Relaxed structures: BaSnO3/LaSc0.25Y0.75O3 on BaSnO3(001)

Each layer is strained to the substrate's lattice, and an alloy is one ordered cell. In a superlattice, the layers' middles were held while the interfaces relaxed.

A superlattice of the two layers (Ba11La13O72Sc3Sn11Y10), relaxed in r2SCAN:
120
Lattice="5.842 0 0 0 5.842 0 0.1347 -0.1501 50.5423" pbc="T T T"
O 4.078 1.082 0.118
O 4.767 4.105 0.105
O 0.179 0.032 2.039
O 2.77 2.929 2.144
Ba 5.834 2.884 2.143
Ba 2.923 5.82 2.154
Sn 0.014 -0.009 4.135
O 4.402 1.462 4.095
O 4.372 4.394 4.09
O 1.487 1.415 4.236
Sn 2.906 2.912 4.159
O 1.422 4.347 4.23
Ba 2.926 -0.006 6.213
O 5.795 -0.004 6.21
O 2.967 2.921 6.208
Ba 5.838 2.915 6.211
Sn 5.842 0 8.263
O 1.46 1.461 8.263
O 4.381 1.46 8.263
Sn 2.921 2.921 8.263
O 1.461 4.382 8.263
O 4.382 4.381 8.263
Ba 2.921 0 10.328
O 5.842 0 10.328
O 2.921 2.921 10.328
Ba 5.842 2.921 10.328
Sn 5.842 0 12.394
O 1.46 1.461 12.394
O 4.381 1.46 12.394
Sn 2.921 2.921 12.394
O 1.461 4.382 12.394
O 4.382 4.381 12.394
Ba 2.921 0 14.46
O 5.842 0 14.46
O 2.921 2.921 14.46
Ba 5.842 2.921 14.46
Sn 5.849 -0.003 16.533
O 1.444 1.474 16.509
Sn 2.908 2.924 16.526
O 1.468 4.391 16.474
O 4.373 1.455 16.585
O 4.39 4.369 16.564
O 0.111 -0.052 18.607
Ba 2.921 0.006 18.594
Ba 5.835 2.928 18.579
O 2.79 2.953 18.6
O 4.43 1.503 20.462
O 4.288 4.468 20.612
Sn 5.827 0.007 20.688
Sn 2.937 2.924 20.656
O 1.542 1.365 20.814
O 1.468 4.391 20.873
O 5.451 0.025 22.711
La 3.009 0.138 22.713
O 3.143 2.681 22.652
Ba 5.859 2.982 22.752
O 1.898 4.855 24.354
O 1.089 1.767 24.664
Sc 0.134 -0.013 24.886
Y 2.905 2.91 24.871
O 4.166 1.093 25.16
O 4.772 4.128 25.275
La 3.091 5.589 26.843
O 0.72 0.197 26.93
La 5.808 2.634 26.867
O 2.248 3.234 26.984
O 4.136 1.159 28.391
O 4.704 4.078 28.437
Y 5.875 -0.03 29.121
Y 2.971 2.904 29.123
O 1.21 1.723 29.78
O 1.777 4.637 29.827
La 2.85 0.208 31.343
O 3.684 2.585 31.279
La 0.145 3.151 31.344
O 5.173 5.519 31.353
O 1.171 1.652 32.913
O 1.733 4.65 32.905
Sc 5.894 -0.058 33.422
Y 2.973 2.863 33.422
O 4.213 1.076 33.94
O 4.775 4.075 33.932
O 0.763 0.208 35.486
La 5.818 2.58 35.486
La 3.085 5.521 35.497
O 2.274 3.14 35.556
O 4.138 1.063 37.051
O 4.768 3.989 37.059
Y 5.915 -0.081 37.702
Y 2.994 2.84 37.702
O 1.219 1.692 38.346
O 1.849 4.618 38.354
O 3.713 2.541 39.849
La 2.902 0.16 39.908
La 0.169 3.101 39.918
O 5.224 5.472 39.919
O 1.212 1.61 41.466
O 1.771 4.606 41.456
Sc 5.935 -0.099 41.963
Y 3.012 2.822 41.967
O 4.257 1.04 42.485
O 4.807 4.041 42.486
O 0.817 0.17 44.012
La 5.853 2.535 44.019
La 3.134 5.479 44.032
O 2.306 3.104 44.087
O 4.19 1.017 45.58
O 4.832 3.927 45.62
Y 0.146 -0.126 46.201
Y 3.02 2.799 46.218
O 1.275 1.636 46.896
O 1.911 4.581 46.88
O 3.707 2.527 48.338
La 2.957 0.136 48.442
La 0.157 3.039 48.438
O 5.334 5.492 48.383
O 1.257 1.498 50.072
O 1.74 4.556 50.059
Sn 5.895 -0.135 50.449
Y 3.086 2.81 50.499
